CsMg2I5 (C2)

This crystal was modelled from CsBe2I5 (C2; itself a constructed crystal) by replacing Be by Mg.

The DFT code relaxed the cell in r2SCAN, with the DFT code's soft PAW datasets, plane waves to 500 eV, Gaussian smearing of 0.02 eV. A copy was also relaxed with the hybrid HSE06, PBEsol and the hybrid HSE12+SOC.

Computing times, on virtual CPUs of a shared AMD EPYC server
Method | k-points | One run
r2SCAN | 5×5×3 | 1.7 min on 1 CPU
PBEsol | 5×5×3 | 60 s on 1 CPU
HSE06 | 5×5×3 | 68 s on 4 CPUs
HSE12+SOC | 3×3×2 | 3.4 min on 6 CPUs
One run is the wall time to compute the 8-atom cell from scratch, at fixed geometry with those k-points, plus any analysis of its bands, orbitals and charges, which differs between methods. Semilocal runs correct the energies, forces and stresses of HSE12+SOC for a coarse k-mesh, and a single run's time leaves them out.

The formation energy's elemental references include the I2 molecule. HSE12 is a refit of the screened hybrid HSE06, with more exact exchange.

The crystal is monoclinic (C2). Its primitive cell in extended XYZ format, in Å:
8
Lattice="6.7001 -3.1113 -0.0776 6.7001 3.1113 -0.0776 -1.6145 0 8.7986" pbc="T T T"
Mg 7.909 1.123 5.144
Mg 3.877 1.123 3.499
I 5.893 2.832 4.322
I 7.403 -0.141 7.433
I 4.383 -0.141 1.211
I 8.448 -0.309 2.859
I 3.338 -0.309 5.784
Cs 6.7 2.965 -0.078

Cs has 4 I at 4.08 to 4.09 Å; Mg has 4 I at 2.66 to 2.77 Å.

Property | Method and value
Band gap (eV) | r2SCAN gives 4.16, HSE06 gives 4.60, PBEsol gives 3.38, HSE12+SOC gives 4.63
Formation energy (eV/atom) | r2SCAN gives −1.492, HSE06 gives −1.387, PBEsol gives −1.327
Volume per atom (Å³) | r2SCAN gives 45.76, HSE06 gives 48.56, PBEsol gives 43.06, HSE12+SOC gives 48.18
Bulk modulus (GPa) | r2SCAN gives 7
Harmonic-mean electron mass (m_e) | r2SCAN gives 0.335, HSE06 gives 0.336, PBEsol gives 0.301, HSE12+SOC gives 0.329
Mean electronic permittivity | PBEsol gives 3.49

In r2SCAN the gap is nearly direct; the valence edge is mainly I p; the conduction edge is mainly Cs s, Mg s and I s.

At 0 K, PBEsol finds a vibration that is very soft or unstable.